Relaxed surfaces of TaTi4C5 (I4/m)

Miller indices refer to the conventional cell with roughly a = 6.9 Å, c = 4.4 Å. A slab's termination, or an adsorbate's site, needn't be the most stable one. Unless it was free, the lattice is the bulk crystal's, which may come from another functional.

A (001) slab (20 C, 4 Ta and 16 Ti atoms), relaxed in r2SCAN:
40
Lattice="6.8889 0 0 0 6.8889 0 0 0 21.4404" pbc="T T F"
C 4.817 0.69 7.419
C 0.69 2.072 7.419
C 3.444 3.444 7.431
C 6.199 4.817 7.419
C 2.072 6.199 7.419
Ti 2.759 1.375 7.542
Ti 5.514 2.759 7.542
Ti 1.375 4.13 7.542
Ti 4.13 5.514 7.542
Ta 0 0 7.551
C 0 0 9.606
C 2.756 1.367 9.624
C 5.521 2.756 9.624
Ta 3.444 3.444 9.65
C 1.367 4.133 9.624
C 4.133 5.521 9.624
Ti 4.806 0.687 9.653
Ti 0.687 2.083 9.653
Ti 6.202 4.806 9.653
Ti 2.083 6.202 9.653
Ta 0 0 11.791
C 4.812 0.688 11.817
Ti 2.758 1.361 11.788
C 0.688 2.077 11.817
Ti 5.528 2.758 11.788
C 3.444 3.444 11.835
Ti 1.361 4.131 11.788
C 6.201 4.812 11.817
Ti 4.131 5.528 11.788
C 2.077 6.201 11.817
Ti 4.82 0.685 13.898
Ti 0.685 2.069 13.898
Ta 3.444 3.444 13.889
Ti 6.204 4.82 13.898
Ti 2.069 6.204 13.898
C 0 0 14.009
C 2.754 1.372 14.022
C 5.517 2.754 14.022
C 1.372 4.135 14.022
C 4.135 5.517 14.022

A (001) slab with H added as an adsorbate (20 C, 1 H, 4 Ta and 16 Ti atoms), relaxed in r2SCAN with the first 20 atoms held:
41
Lattice="6.8889 0 0 0 6.8889 0 0 0 21.4404" pbc="T T F"
C 4.817 0.69 6.169
C 0.69 2.072 6.169
C 3.444 3.444 6.181
C 6.199 4.817 6.169
C 2.072 6.199 6.169
Ta 0 0 6.301
Ti 2.759 1.375 6.292
Ti 5.514 2.759 6.292
Ti 1.375 4.13 6.292
Ti 4.13 5.514 6.292
C 0 0 8.356
Ti 4.806 0.687 8.403
C 2.756 1.367 8.374
Ti 0.687 2.083 8.403
C 5.521 2.756 8.374
Ta 3.444 3.444 8.4
C 1.367 4.133 8.374
Ti 6.202 4.806 8.403
C 4.133 5.521 8.374
Ti 2.083 6.202 8.403
Ta 0 0 10.534
Ti 2.756 1.366 10.524
Ti 5.524 2.756 10.524
Ti 1.365 4.133 10.523
Ti 4.133 5.525 10.523
C 4.814 0.691 10.572
C 0.69 2.076 10.572
C 3.444 3.445 10.58
C 6.198 4.814 10.571
C 2.076 6.199 10.571
Ti 4.775 0.703 12.627
Ti 0.7 2.115 12.627
Ta 3.443 3.446 12.628
Ti 6.186 4.777 12.625
Ti 2.113 6.189 12.625
C 6.885 0.007 12.799
C 2.76 1.376 12.769
C 5.514 2.765 12.767
C 1.372 4.13 12.769
C 4.126 5.518 12.767
H 0.048 6.811 13.908

A (001) slab with Cl added as an adsorbate (20 C, 1 Cl, 4 Ta and 16 Ti atoms), relaxed in r2SCAN with the first 20 atoms held:
41
Lattice="6.8889 0 0 0 6.8889 0 0 0 21.4404" pbc="T T F"
C 4.817 0.69 6.169
C 0.69 2.072 6.169
C 3.444 3.444 6.181
C 6.199 4.817 6.169
C 2.072 6.199 6.169
Ta 0 0 6.301
Ti 2.759 1.375 6.292
Ti 5.514 2.759 6.292
Ti 1.375 4.13 6.292
Ti 4.13 5.514 6.292
C 0 0 8.356
Ti 4.806 0.687 8.403
C 2.756 1.367 8.374
Ti 0.687 2.083 8.403
C 5.521 2.756 8.374
Ta 3.444 3.444 8.4
C 1.367 4.133 8.374
Ti 6.202 4.806 8.403
C 4.133 5.521 8.374
Ti 2.083 6.202 8.403
Ta 0 0 10.535
C 4.811 0.694 10.561
Ti 2.767 1.389 10.559
C 0.694 2.078 10.561
Ti 5.5 2.767 10.559
C 3.444 3.444 10.586
Ti 1.389 4.122 10.559
C 6.195 4.811 10.561
Ti 4.122 5.5 10.559
C 2.078 6.195 10.561
Ti 4.819 0.67 12.643
Ti 0.67 2.07 12.643
Ti 6.219 4.819 12.643
Ti 2.07 6.219 12.643
C 0 0 12.743
C 2.751 1.354 12.746
C 5.535 2.751 12.746
C 1.354 4.138 12.746
C 4.138 5.535 12.746
Ta 3.444 3.444 12.89
Cl 3.445 3.445 15.267

A (001) slab with Cl added as an adsorbate (20 C, 1 Cl, 4 Ta and 16 Ti atoms), relaxed in r2SCAN with the first 20 atoms held:
41
Lattice="6.8889 0 0 0 6.8889 0 0 0 21.4404" pbc="T T F"
C 4.817 0.69 6.169
C 0.69 2.072 6.169
C 3.444 3.444 6.181
C 6.199 4.817 6.169
C 2.072 6.199 6.169
Ta 0 0 6.301
Ti 2.759 1.375 6.292
Ti 5.514 2.759 6.292
Ti 1.375 4.13 6.292
Ti 4.13 5.514 6.292
C 0 0 8.356
Ti 4.806 0.687 8.403
C 2.756 1.367 8.374
Ti 0.687 2.083 8.403
C 5.521 2.756 8.374
Ta 3.444 3.444 8.4
C 1.367 4.133 8.374
Ti 6.202 4.806 8.403
C 4.133 5.521 8.374
Ti 2.083 6.202 8.403
Ti 1.362 4.132 10.535
Ta 6.867 0.008 10.561
C 4.815 0.686 10.554
Ti 2.775 1.352 10.554
C 0.682 2.074 10.563
Ti 5.52 2.739 10.554
C 3.447 3.439 10.578
C 6.199 4.818 10.562
Ti 4.139 5.546 10.557
C 2.081 6.204 10.562
Ta 3.447 3.452 12.636
Ti 0.702 2.068 12.651
Ti 6.207 4.803 12.652
Ti 2.057 6.204 12.651
C 0.034 6.88 12.746
C 2.737 1.38 12.752
C 5.523 2.777 12.753
C 1.373 4.132 12.756
C 4.13 5.492 12.752
Ti 4.826 0.679 12.933
Cl 4.836 0.656 15.229

A (310) slab (20 C, 4 Ta and 16 Ti atoms), relaxed in r2SCAN:
40
Lattice="4.3602 0 0 2.1801 10.8924 0 0 0 21.4543" pbc="T T F"
C 0 -0.001 7.435
C 2.18 2.172 7.426
C 4.36 4.356 7.415
C 2.18 6.544 7.426
C 4.36 8.712 7.439
Ti 2.18 8.708 7.543
Ti 4.36 10.886 7.541
Ti 4.36 2.173 7.552
Ta 2.18 4.357 7.562
Ti 4.36 6.552 7.555
C 2.18 0 9.631
C 4.36 2.187 9.634
C 2.18 4.355 9.619
C 4.36 6.541 9.62
C 2.18 8.702 9.628
Ti 4.36 8.706 9.644
Ti 2.18 2.175 9.672
Ti 4.36 4.352 9.671
Ti 2.18 6.558 9.654
Ta 2.18 10.886 9.654
C 2.18 2.181 11.835
Ti 4.36 2.184 11.783
C 4.36 4.348 11.821
Ti 2.18 4.361 11.782
C 2.18 6.535 11.824
Ta 4.36 6.541 11.801
Ti 2.18 8.722 11.811
C 4.36 8.726 11.826
C 2.18 10.886 11.834
Ti 4.36 10.869 11.801
Ta 2.18 2.179 13.893
Ti 4.36 4.363 13.903
Ti 2.18 6.542 13.913
Ti 4.36 8.72 13.911
Ti 2.18 10.875 13.9
C 4.36 2.179 14.039
C 2.18 4.363 14.028
C 4.36 6.536 14.019
C 2.18 8.716 14.016
C 4.36 10.884 14.028

A (310) slab with H added as an adsorbate (40 C, 1 H, 8 Ta and 32 Ti atoms), relaxed in r2SCAN with the first 40 atoms held:
81
Lattice="8.7205 0 0 2.1801 10.8924 0 0 0 21.4543" pbc="T T F"
C 0 -0.001 6.185
C 4.36 -0.001 6.185
C 2.18 2.172 6.176
C 6.54 2.172 6.176
C 4.36 4.356 6.165
C 8.72 4.356 6.165
C 2.18 6.544 6.176
C 6.54 6.544 6.176
C 4.36 8.712 6.189
C 8.72 8.712 6.189
Ti 4.36 2.173 6.302
Ti 8.72 2.173 6.302
Ta 2.18 4.357 6.312
Ta 6.54 4.357 6.312
Ti 4.36 6.552 6.305
Ti 8.72 6.552 6.305
Ti 2.18 8.708 6.293
Ti 6.54 8.708 6.293
Ti 4.36 10.886 6.291
Ti 8.72 10.886 6.291
C 2.18 0 8.381
C 6.54 0 8.381
Ti 2.18 2.175 8.422
C 4.36 2.187 8.384
Ti 6.54 2.175 8.422
C 8.72 2.187 8.384
C 2.18 4.355 8.369
Ti 4.36 4.352 8.421
C 6.54 4.355 8.369
Ti 8.72 4.352 8.421
C 4.36 6.541 8.37
C 8.72 6.541 8.37
Ti 2.18 6.558 8.404
Ti 6.54 6.558 8.404
C 2.18 8.702 8.378
Ti 4.36 8.706 8.394
C 6.54 8.702 8.378
Ti 8.72 8.706 8.394
Ta 2.18 10.886 8.404
Ta 6.54 10.886 8.404
Ti 4.36 2.191 10.523
Ti 8.721 2.186 10.525
Ti 2.18 4.359 10.524
Ti 6.541 4.354 10.52
Ta 4.357 6.534 10.546
Ta 8.723 6.536 10.546
Ti 2.18 8.722 10.544
Ti 4.357 10.874 10.548
Ti 8.724 10.875 10.548
C 2.179 2.182 10.583
C 6.542 2.182 10.584
C 4.359 4.346 10.568
C 8.721 4.347 10.567
C 2.18 6.532 10.571
C 6.541 6.536 10.582
C 4.361 8.726 10.585
Ti 6.54 8.723 10.565
C 8.719 8.726 10.586
C 2.18 10.89 10.581
C 6.54 10.886 10.591
Ti 4.36 0.035 12.637
Ta 2.175 2.184 12.638
Ta 6.544 2.181 12.638
Ti 4.355 4.36 12.648
Ti 8.725 4.358 12.647
Ti 4.31 8.719 12.649
Ti 8.77 8.72 12.649
Ti 2.18 10.888 12.644
Ti 2.18 6.528 12.657
Ti 6.54 6.486 12.652
C 4.361 2.178 12.792
C 8.72 2.182 12.789
C 2.18 4.363 12.778
C 6.541 4.366 12.781
C 4.352 6.527 12.769
C 8.728 6.527 12.768
C 2.18 8.717 12.764
C 6.539 8.713 12.825
C 4.353 10.89 12.774
C 8.729 10.89 12.774
H 6.54 8.738 13.942

A (310) slab with Cl added as an adsorbate (40 C, 1 Cl, 8 Ta and 32 Ti atoms), relaxed in r2SCAN with the first 40 atoms held:
81
Lattice="8.7205 0 0 2.1801 10.8924 0 0 0 21.4543" pbc="T T F"
C 0 -0.001 6.185
C 4.36 -0.001 6.185
C 2.18 2.172 6.176
C 6.54 2.172 6.176
C 4.36 4.356 6.165
C 8.72 4.356 6.165
C 2.18 6.544 6.176
C 6.54 6.544 6.176
C 4.36 8.712 6.189
C 8.72 8.712 6.189
Ti 4.36 2.173 6.302
Ti 8.72 2.173 6.302
Ta 2.18 4.357 6.312
Ta 6.54 4.357 6.312
Ti 4.36 6.552 6.305
Ti 8.72 6.552 6.305
Ti 2.18 8.708 6.293
Ti 6.54 8.708 6.293
Ti 4.36 10.886 6.291
Ti 8.72 10.886 6.291
C 2.18 0 8.381
C 6.54 0 8.381
Ti 2.18 2.175 8.422
C 4.36 2.187 8.384
Ti 6.54 2.175 8.422
C 8.72 2.187 8.384
C 2.18 4.355 8.369
Ti 4.36 4.352 8.421
C 6.54 4.355 8.369
Ti 8.72 4.352 8.421
C 4.36 6.541 8.37
C 8.72 6.541 8.37
Ti 2.18 6.558 8.404
Ti 6.54 6.558 8.404
C 2.18 8.702 8.378
Ti 4.36 8.706 8.394
C 6.54 8.702 8.378
Ti 8.72 8.706 8.394
Ta 2.18 10.886 8.404
Ta 6.54 10.886 8.404
Ti 6.54 4.358 10.529
Ta 4.359 6.539 10.546
Ta 8.722 6.538 10.546
Ti 8.721 10.871 10.548
Ti 2.18 0.007 10.574
C 2.18 2.181 10.59
Ti 4.33 2.183 10.551
C 6.54 2.181 10.574
Ti 8.751 2.183 10.551
Ti 2.18 4.33 10.558
C 4.357 4.346 10.569
C 8.724 4.346 10.57
C 2.18 6.536 10.566
C 6.54 6.534 10.569
Ti 2.182 8.724 10.557
C 4.36 8.725 10.567
Ti 6.539 8.724 10.558
C 8.721 8.725 10.57
C 2.183 10.89 10.581
C 6.538 10.89 10.582
Ta 6.54 2.179 12.628
Ti 2.176 10.871 12.649
Ti 6.545 10.871 12.649
Ti 4.365 4.367 12.651
Ti 8.715 4.366 12.652
Ti 2.182 6.534 12.655
Ti 6.538 6.544 12.659
Ti 4.358 8.725 12.652
Ti 8.723 8.716 12.657
C 4.376 2.178 12.771
C 8.705 2.179 12.771
C 2.18 4.382 12.755
C 6.541 4.364 12.766
C 4.361 6.535 12.76
C 8.72 6.537 12.76
C 2.179 8.717 12.754
C 6.542 8.715 12.753
C 4.36 10.864 12.752
C 8.72 10.882 12.762
Ta 2.18 2.179 12.887
Cl 2.183 2.175 15.282

A (310) slab with Cl added as an adsorbate (40 C, 1 Cl, 8 Ta and 32 Ti atoms), relaxed in r2SCAN with the first 40 atoms held:
81
Lattice="8.7205 0 0 2.1801 10.8924 0 0 0 21.4543" pbc="T T F"
C 0 -0.001 6.185
C 4.36 -0.001 6.185
C 2.18 2.172 6.176
C 6.54 2.172 6.176
C 4.36 4.356 6.165
C 8.72 4.356 6.165
C 2.18 6.544 6.176
C 6.54 6.544 6.176
C 4.36 8.712 6.189
C 8.72 8.712 6.189
Ti 4.36 2.173 6.302
Ti 8.72 2.173 6.302
Ta 2.18 4.357 6.312
Ta 6.54 4.357 6.312
Ti 4.36 6.552 6.305
Ti 8.72 6.552 6.305
Ti 2.18 8.708 6.293
Ti 6.54 8.708 6.293
Ti 4.36 10.886 6.291
Ti 8.72 10.886 6.291
C 2.18 0 8.381
C 6.54 0 8.381
Ti 2.18 2.175 8.422
C 4.36 2.187 8.384
Ti 6.54 2.175 8.422
C 8.72 2.187 8.384
C 2.18 4.355 8.369
Ti 4.36 4.352 8.421
C 6.54 4.355 8.369
Ti 8.72 4.352 8.421
C 4.36 6.541 8.37
C 8.72 6.541 8.37
Ti 2.18 6.558 8.404
Ti 6.54 6.558 8.404
C 2.18 8.702 8.378
Ti 4.36 8.706 8.394
C 6.54 8.702 8.378
Ti 8.72 8.706 8.394
Ta 2.18 10.886 8.404
Ta 6.54 10.886 8.404
Ti 4.36 2.205 10.546
Ti 8.721 2.186 10.531
Ta 8.72 6.54 10.548
Ti 4.361 10.873 10.55
C 2.184 2.185 10.585
C 6.537 2.185 10.585
C 8.721 4.349 10.559
Ti 2.2 4.361 10.551
C 4.36 4.351 10.557
Ti 6.52 4.361 10.552
C 2.182 6.531 10.576
Ta 4.36 6.514 10.57
C 6.538 6.531 10.576
Ti 2.182 8.72 10.559
C 4.361 8.725 10.569
Ti 6.538 8.72 10.558
C 8.72 8.726 10.571
C 2.181 10.888 10.58
C 6.54 10.887 10.577
Ti 8.72 10.873 10.55
Ta 2.179 2.182 12.644
Ta 6.542 2.181 12.644
Ti 8.721 4.362 12.646
Ti 2.182 10.875 12.647
Ti 6.538 10.883 12.643
Ti 2.173 6.547 12.668
Ti 6.547 6.547 12.668
Ti 4.362 8.716 12.656
Ti 8.718 8.723 12.658
C 4.36 2.162 12.773
C 8.72 2.179 12.779
C 2.158 4.363 12.764
C 6.563 4.362 12.763
C 8.721 6.541 12.762
C 4.36 6.568 12.76
C 2.178 8.72 12.754
C 6.543 8.719 12.755
C 4.36 10.886 12.767
C 8.721 10.884 12.765
Ti 4.36 4.372 12.935
Cl 4.361 4.384 15.254
